Relaxed surfaces of SbSe2 (C2/m)

Miller indices refer to the conventional cell with roughly a = 16.4 Å, b = 4.1 Å, c = 12.8 Å, beta = 124.9°. A slab's termination, or an adsorbate's site, needn't be the most stable one. Unless it was free, the lattice is the bulk crystal's, which may come from another functional.

A (31-2) slab (12 Sb and 24 Se atoms), relaxed in r2SCAN+rVV10:
36
Lattice="10.1814 0 0 0.3266 10.2008 0 0 0 22.5201" pbc="T T F"
Se 10.375 7.17 7.093
Se 3.602 7.824 7.537
Se 8.56 3.994 7.685
Se 5.222 4.885 7.854
Sb 7.905 7.723 7.924
Sb 6.359 2.585 8.107
Se 3.348 1.676 8.322
Sb 2.652 4.123 8.278
Sb 1.399 8.955 8.46
Se 10.179 2.589 8.661
Se 5.124 8.888 9.002
Se 8.608 9.86 9.098
Se 8.014 6.368 10.224
Se 1.202 7.212 10.493
Se 6.167 3.253 10.684
Sb 5.28 6.882 10.875
Se 2.754 4.161 10.971
Sb 3.72 1.703 11.173
Sb 10.154 3.387 11.347
Se 0.938 0.929 11.55
Sb 8.92 8.409 11.645
Se 7.707 1.837 11.836
Se 2.817 8.079 12.027
Se 6.187 8.923 12.296
Se 5.593 5.431 13.422
Se 9.077 6.403 13.518
Se 3.695 2.501 13.859
Sb 2.62 6.336 14.06
Sb 1.04 0.967 14.242
Se 0.344 3.414 14.198
Sb 7.515 2.505 14.413
Sb 6.295 7.568 14.596
Se 8.652 0.206 14.666
Se 5.314 1.097 14.835
Se 0.417 7.467 14.983
Se 3.826 8.121 15.427

A (31-2) slab with CO added as an adsorbate (1 C, 1 O, 12 Sb and 24 Se atoms), relaxed in r2SCAN+rVV10 with the first 18 atoms held:
38
Lattice="10.1814 0 0 0.3266 10.2008 0 0 0 22.5201" pbc="T T F"
Se 10.375 7.17 5.843
Se 3.602 7.824 6.287
Se 8.56 3.994 6.435
Se 5.222 4.885 6.604
Sb 7.905 7.723 6.674
Sb 6.359 2.585 6.857
Sb 2.652 4.123 7.028
Se 3.348 1.676 7.072
Sb 1.399 8.955 7.21
Se 10.179 2.589 7.411
Se 5.124 8.888 7.752
Se 8.608 9.86 7.848
Se 8.014 6.368 8.974
Se 1.202 7.212 9.243
Se 6.167 3.253 9.434
Sb 5.28 6.882 9.625
Se 2.754 4.161 9.721
Sb 3.72 1.703 9.923
Sb 10.157 3.389 10.092
Se 0.938 0.931 10.303
Sb 8.927 8.402 10.398
Se 7.707 1.838 10.588
Se 2.818 8.088 10.773
Se 6.192 8.923 11.043
Se 5.592 5.426 12.187
Se 9.077 6.395 12.264
Se 3.699 2.504 12.606
Sb 2.621 6.314 12.794
Sb 1.038 0.964 12.995
Se 0.348 3.415 12.953
Sb 7.519 2.506 13.164
Sb 6.285 7.574 13.347
Se 8.656 0.205 13.423
Se 5.314 1.107 13.598
Se 0.419 7.441 13.74
Se 3.817 8.119 14.156
C 2.744 4.503 15.302
O 2.782 3.723 16.114

A (31-2) slab with CO added as an adsorbate (1 C, 1 O, 12 Sb and 24 Se atoms), relaxed in r2SCAN+rVV10 with the first 18 atoms held:
38
Lattice="10.1814 0 0 0.3266 10.2008 0 0 0 22.5201" pbc="T T F"
Se 10.375 7.17 5.843
Se 3.602 7.824 6.287
Se 8.56 3.994 6.435
Se 5.222 4.885 6.604
Sb 7.905 7.723 6.674
Sb 6.359 2.585 6.857
Sb 2.652 4.123 7.028
Se 3.348 1.676 7.072
Sb 1.399 8.955 7.21
Se 10.179 2.589 7.411
Se 5.124 8.888 7.752
Se 8.608 9.86 7.848
Se 8.014 6.368 8.974
Se 1.202 7.212 9.243
Se 6.167 3.253 9.434
Sb 5.28 6.882 9.625
Se 2.754 4.161 9.721
Sb 3.72 1.703 9.923
Sb 10.142 3.4 10.097
Se 0.947 0.938 10.313
Se 7.725 1.821 10.547
Sb 8.968 8.327 10.464
Se 2.72 8.024 10.934
Se 6.225 8.911 11.042
Se 8.958 6.409 12.286
Se 5.493 5.448 12.37
Se 3.71 2.495 12.623
Se 0.355 3.439 12.944
Sb 1.095 1.01 12.999
Sb 3.03 6.256 12.955
Sb 7.564 2.458 13.141
Sb 6.625 7.607 13.304
Se 8.686 0.181 13.464
Se 5.341 1.085 13.581
Se 3.928 8.296 14.081
Se 0.281 7.349 15.11
C 1.187 7.921 16.464
O 1.805 8.317 17.354

A (31-2) slab with CO added as an adsorbate (1 C, 1 O, 12 Sb and 24 Se atoms), relaxed in r2SCAN+rVV10 with the first 18 atoms held:
38
Lattice="10.1814 0 0 0.3266 10.2008 0 0 0 22.5201" pbc="T T F"
Se 10.375 7.17 5.843
Se 3.602 7.824 6.287
Se 8.56 3.994 6.435
Se 5.222 4.885 6.604
Sb 7.905 7.723 6.674
Sb 6.359 2.585 6.857
Sb 2.652 4.123 7.028
Se 3.348 1.676 7.072
Sb 1.399 8.955 7.21
Se 10.179 2.589 7.411
Se 5.124 8.888 7.752
Se 8.608 9.86 7.848
Se 8.014 6.368 8.974
Se 1.202 7.212 9.243
Se 6.167 3.253 9.434
Sb 5.28 6.882 9.625
Se 2.754 4.161 9.721
Sb 3.72 1.703 9.923
Sb 10.165 3.329 10
Se 0.959 0.883 10.243
Se 7.726 1.8 10.537
Sb 8.915 8.409 10.455
Se 2.8 8.037 10.818
Se 6.208 8.88 11.132
Se 5.57 5.33 12.128
Se 9.103 6.317 12.223
Se 3.698 2.209 12.594
Sb 2.625 6.219 12.786
Sb 1.42 0.893 12.883
Se 0.221 3.219 13.098
Sb 7.916 2.327 13.172
Se 8.98 10.141 13.286
Sb 6.311 7.411 13.368
Se 0.412 7.277 13.784
Se 3.832 7.979 14.188
Se 5.298 0.718 15.322
C 6.692 10.056 16.353
O 7.421 9.458 17.018

A (31-2) slab (12 Sb and 24 Se atoms), relaxed in HSE06+D4 with the first 18 atoms held:
36
Lattice="10.1814 0 0 0.3266 10.2008 0 0 0 22.5201" pbc="T T F"
Se 10.375 7.17 5.843
Se 3.602 7.824 6.287
Se 8.56 3.994 6.435
Se 5.222 4.885 6.604
Sb 7.905 7.723 6.674
Sb 6.359 2.585 6.857
Sb 2.652 4.123 7.028
Se 3.348 1.676 7.072
Sb 1.399 8.955 7.21
Se 10.179 2.589 7.411
Se 5.124 8.888 7.752
Se 8.608 9.86 7.848
Se 8.014 6.368 8.974
Se 1.202 7.212 9.243
Se 6.167 3.253 9.434
Sb 5.28 6.882 9.625
Se 2.754 4.161 9.721
Sb 3.72 1.703 9.923
Sb 10.167 3.398 10.051
Se 0.945 0.947 10.236
Sb 8.916 8.408 10.363
Se 7.729 1.838 10.504
Se 2.823 8.087 10.73
Se 6.199 8.921 10.995
Se 5.594 5.441 12.125
Se 9.083 6.406 12.204
Se 3.697 2.503 12.561
Sb 2.615 6.355 12.732
Sb 1.02 0.948 12.901
Se 0.351 3.394 12.878
Sb 7.523 2.492 13.056
Se 8.658 0.2 13.312
Sb 6.283 7.579 13.279
Se 5.335 1.088 13.462
Se 0.426 7.498 13.628
Se 3.826 8.153 14.068
